Relaxed structures: Fm-3m NaBr(100) on Pnma GeSe(100)

6 cells of NaBr(100) on 6 of GeSe(100), with [03-1] along [001]; the film is strained by +4.4% and −4.5% in the plane and +0.4% along its normal. The learned potential PET-MAD placed the film on the substrate, for up to three pairs of terminations. DFT then relaxed up to 6 Å on each side of the interface, with the rest of the substrate held and the rest of the film rigid, and the same atoms of each slab alone.

The interface (42 Br, 60 Ge, 42 Na and 60 Se atoms), relaxed in r2SCAN+rVV10:
204
Lattice="0 9.1422 0 -11.3563 -4.5711 0 0 0 60.48" pbc="T T F"
Ge -8.523 -1.752 7.329
Ge -4.737 -1.752 7.329
Ge -8.523 2.819 7.329
Ge -4.737 2.819 7.329
Ge -0.952 2.819 7.329
Ge -0.952 7.391 7.329
Se -10.413 -0.035 7.541
Se -6.628 -0.035 7.541
Se -2.842 -0.035 7.541
Se -10.413 4.536 7.541
Se -6.628 4.536 7.541
Se -2.842 4.536 7.541
Se -8.519 -2.309 9.801
Se -8.519 2.262 9.801
Se -4.734 2.262 9.801
Se -0.948 2.262 9.801
Se -4.734 6.833 9.801
Se -0.948 6.833 9.801
Ge -10.412 -4.019 10.017
Ge -10.412 0.552 10.017
Ge -6.627 0.552 10.017
Ge -2.841 0.552 10.017
Ge -6.627 5.123 10.017
Ge -2.841 5.123 10.017
Ge -8.517 -0.531 12.845
Ge -4.732 -0.531 12.845
Ge -8.517 4.04 12.845
Ge -4.732 4.04 12.845
Ge -0.946 4.04 12.845
Ge -0.946 8.611 12.845
Se -10.41 -2.234 13.113
Se -6.625 -2.234 13.113
Se -10.41 2.337 13.113
Se -6.625 2.337 13.113
Se -2.839 2.337 13.113
Se -2.839 6.908 13.113
Se -8.517 0.052 15.341
Se -4.732 0.052 15.341
Se -0.946 0.052 15.341
Se -8.517 4.623 15.341
Se -4.732 4.623 15.341
Se -0.946 4.623 15.341
Ge -10.41 -2.817 15.609
Ge -10.41 1.754 15.609
Ge -6.625 1.754 15.609
Ge -2.839 1.754 15.609
Ge -6.625 6.325 15.609
Ge -2.839 6.325 15.609
Ge -8.517 -1.754 18.297
Ge -4.732 -1.754 18.297
Ge -8.517 2.817 18.297
Ge -4.732 2.817 18.297
Ge -0.946 2.817 18.297
Ge -0.946 7.388 18.297
Se -10.41 -0.052 18.565
Se -6.625 -0.052 18.565
Se -2.839 -0.052 18.565
Se -10.41 4.52 18.565
Se -6.625 4.52 18.565
Se -2.839 4.519 18.565
Se -8.517 -2.337 20.793
Se -8.517 2.234 20.793
Se -4.732 2.234 20.793
Se -0.946 2.234 20.793
Se -4.732 6.805 20.793
Se -0.946 6.805 20.793
Ge -10.41 -4.04 21.061
Ge -10.41 0.531 21.061
Ge -6.625 0.531 21.061
Ge -2.839 0.531 21.061
Ge -6.625 5.103 21.061
Ge -2.839 5.103 21.061
Ge -8.517 -0.531 23.749
Ge -4.732 -0.531 23.749
Ge -8.517 4.04 23.749
Ge -4.732 4.04 23.749
Ge -0.946 4.04 23.749
Ge -0.946 8.611 23.749
Se -10.41 -2.234 24.017
Se -6.625 -2.234 24.017
Se -10.41 2.337 24.017
Se -6.625 2.337 24.017
Se -2.839 2.337 24.017
Se -2.839 6.908 24.017
Se -8.517 0.052 26.245
Se -4.732 0.052 26.245
Se -0.946 0.052 26.245
Se -8.517 4.623 26.245
Se -4.732 4.623 26.245
Se -0.946 4.623 26.245
Ge -10.41 -2.817 26.513
Ge -10.41 1.754 26.513
Ge -6.625 1.754 26.513
Ge -2.839 1.754 26.513
Ge -6.625 6.325 26.513
Ge -2.839 6.325 26.513
Ge -4.715 2.868 29.247
Ge -4.723 -1.766 29.344
Ge -8.482 2.832 29.31
Ge -0.93 2.829 29.329
Ge -0.919 7.38 29.331
Ge -8.5 -1.772 29.392
Se -2.821 -0.056 29.535
Se -10.384 -0.043 29.547
Se -10.39 4.534 29.454
Se -6.614 4.57 29.512
Se -6.617 -0.05 29.561
Se -2.809 4.561 29.568
Se -4.715 2.287 31.713
Se -0.925 2.23 31.809
Se -8.497 2.26 31.821
Se -4.715 6.825 31.835
Se -0.907 6.819 31.849
Ge -10.411 -4.114 31.947
Se -8.511 -2.361 31.893
Ge -10.37 0.51 32.018
Ge -6.586 0.576 32.014
Ge -2.854 0.558 31.982
Ge -6.587 5.084 32.019
Ge -2.809 5.127 32.04
Na -9.334 -1.976 35.331
Na -5.532 -0.511 35.348
Br -8.408 0.676 35.31
Br -4.598 2.155 35.341
Na -7.444 3.321 35.345
Br -0.812 3.726 35.346
Br -10.284 4.496 35.338
Br -6.491 5.984 35.327
Br -2.718 7.498 35.332
Na -1.764 1.043 35.427
Na -11.27 1.838 35.407
Na -3.628 4.812 35.43
Br -9.332 -1.999 38.298
Br -5.556 -0.488 38.302
Na -8.39 0.664 38.282
Br -1.765 1.042 38.327
Br -11.23 1.816 38.322
Na -4.612 2.177 38.297
Br -7.446 3.328 38.298
Na -0.809 3.713 38.294
Na -10.277 4.48 38.304
Br -3.663 4.845 38.33
Na -6.505 5.993 38.298
Na -2.72 7.516 38.29
Na -9.338 -2.001 41.26
Na -5.552 -0.478 41.26
Br -8.391 0.665 41.26
Na -1.767 1.046 41.26
Na -11.231 1.808 41.26
Br -4.606 2.189 41.26
Na -7.445 3.332 41.26
Br -0.821 3.713 41.26
Br -10.284 4.474 41.26
Na -3.66 4.855 41.26
Br -6.499 5.998 41.26
Br -2.713 7.522 41.26
Br -9.338 -2.001 44.215
Br -5.552 -0.478 44.215
Na -8.391 0.665 44.215
Br -1.767 1.046 44.215
Br -11.231 1.808 44.215
Na -4.606 2.189 44.215
Br -7.445 3.332 44.215
Na -0.821 3.713 44.215
Na -10.284 4.474 44.215
Br -3.66 4.855 44.215
Na -6.499 5.998 44.215
Na -2.713 7.522 44.215
Na -9.338 -2.001 47.171
Na -5.552 -0.478 47.171
Br -8.391 0.665 47.171
Na -1.767 1.046 47.171
Na -11.231 1.808 47.171
Br -4.606 2.189 47.171
Na -7.445 3.332 47.171
Br -0.821 3.713 47.171
Br -10.284 4.474 47.171
Na -3.66 4.855 47.171
Br -6.499 5.998 47.171
Br -2.713 7.522 47.171
Br -9.335 -2 50.109
Br -5.55 -0.477 50.109
Na -8.377 0.666 50.146
Br -1.765 1.047 50.109
Br -11.228 1.809 50.109
Na -4.591 2.19 50.146
Br -7.443 3.333 50.109
Na -0.806 3.714 50.146
Na -10.27 4.475 50.146
Br -3.657 4.856 50.109
Na -6.484 5.999 50.146
Na -2.699 7.523 50.146
Na -9.328 -2.004 53.009
Na -5.543 -0.48 53.009
Na -1.757 1.044 53.009
Na -11.221 1.806 53.009
Na -7.435 3.329 53.009
Na -3.65 4.853 53.009
Br -8.383 0.662 53.147
Br -4.598 2.186 53.147
Br -0.812 3.71 53.147
Br -10.276 4.471 53.147
Br -6.491 5.995 53.147
Br -2.705 7.519 53.147

The strained slab of Fm-3m NaBr(100) alone (42 Br and 42 Na atoms), relaxed in r2SCAN+rVV10:
84
Lattice="0 9.1422 0 -11.3563 -4.5711 0 0 0 32" pbc="T T F"
Br -8.377 0.658 7.078
Br -4.593 2.182 7.072
Br -0.805 3.708 7.077
Br -10.277 4.472 7.076
Br -6.488 5.99 7.074
Br -2.701 7.517 7.068
Na -9.318 -2.008 7.216
Na -5.532 -0.49 7.209
Na -1.752 1.042 7.213
Na -11.221 1.808 7.213
Na -7.426 3.32 7.215
Na -3.638 4.847 7.212
Br -9.335 -2.008 10.11
Br -5.548 -0.482 10.104
Na -8.389 0.658 10.06
Br -1.768 1.044 10.109
Br -11.231 1.808 10.105
Na -4.604 2.187 10.068
Br -7.444 3.328 10.108
Na -0.812 3.71 10.067
Na -10.289 4.48 10.066
Br -3.656 4.852 10.106
Na -6.492 5.992 10.066
Na -2.708 7.52 10.061
Na -9.341 -2.001 13.044
Na -5.556 -0.478 13.044
Br -8.395 0.665 13.044
Na -1.77 1.046 13.044
Na -11.234 1.808 13.044
Br -4.609 2.189 13.044
Na -7.449 3.332 13.044
Br -0.824 3.713 13.044
Br -10.288 4.474 13.044
Na -3.663 4.856 13.044
Br -6.502 5.998 13.044
Br -2.717 7.522 13.044
Br -9.341 -2.001 16
Br -5.556 -0.478 16
Na -8.395 0.665 16
Br -1.77 1.046 16
Br -11.234 1.808 16
Na -4.609 2.189 16
Br -7.449 3.332 16
Na -0.824 3.713 16
Na -10.288 4.474 16
Br -3.663 4.856 16
Na -6.502 5.998 16
Na -2.717 7.522 16
Na -9.341 -2.001 18.955
Na -5.556 -0.478 18.955
Br -8.395 0.665 18.955
Na -1.77 1.046 18.955
Na -11.234 1.808 18.955
Br -4.609 2.189 18.955
Na -7.449 3.332 18.955
Br -0.824 3.713 18.955
Br -10.288 4.474 18.955
Na -3.663 4.856 18.955
Br -6.502 5.998 18.955
Br -2.717 7.522 18.955
Br -9.339 -2 21.894
Br -5.554 -0.477 21.894
Na -8.38 0.666 21.931
Br -1.768 1.047 21.894
Br -11.232 1.809 21.894
Na -4.595 2.19 21.931
Br -7.446 3.333 21.894
Na -0.809 3.714 21.931
Na -10.273 4.476 21.931
Br -3.661 4.856 21.894
Na -6.487 5.999 21.931
Na -2.702 7.523 21.931
Na -9.332 -2.004 24.794
Na -5.546 -0.48 24.794
Na -1.761 1.044 24.794
Na -11.224 1.806 24.794
Na -7.439 3.329 24.794
Na -3.653 4.853 24.794
Br -8.387 0.662 24.932
Br -4.601 2.186 24.932
Br -0.816 3.71 24.932
Br -10.28 4.471 24.932
Br -6.494 5.995 24.932
Br -2.709 7.519 24.932
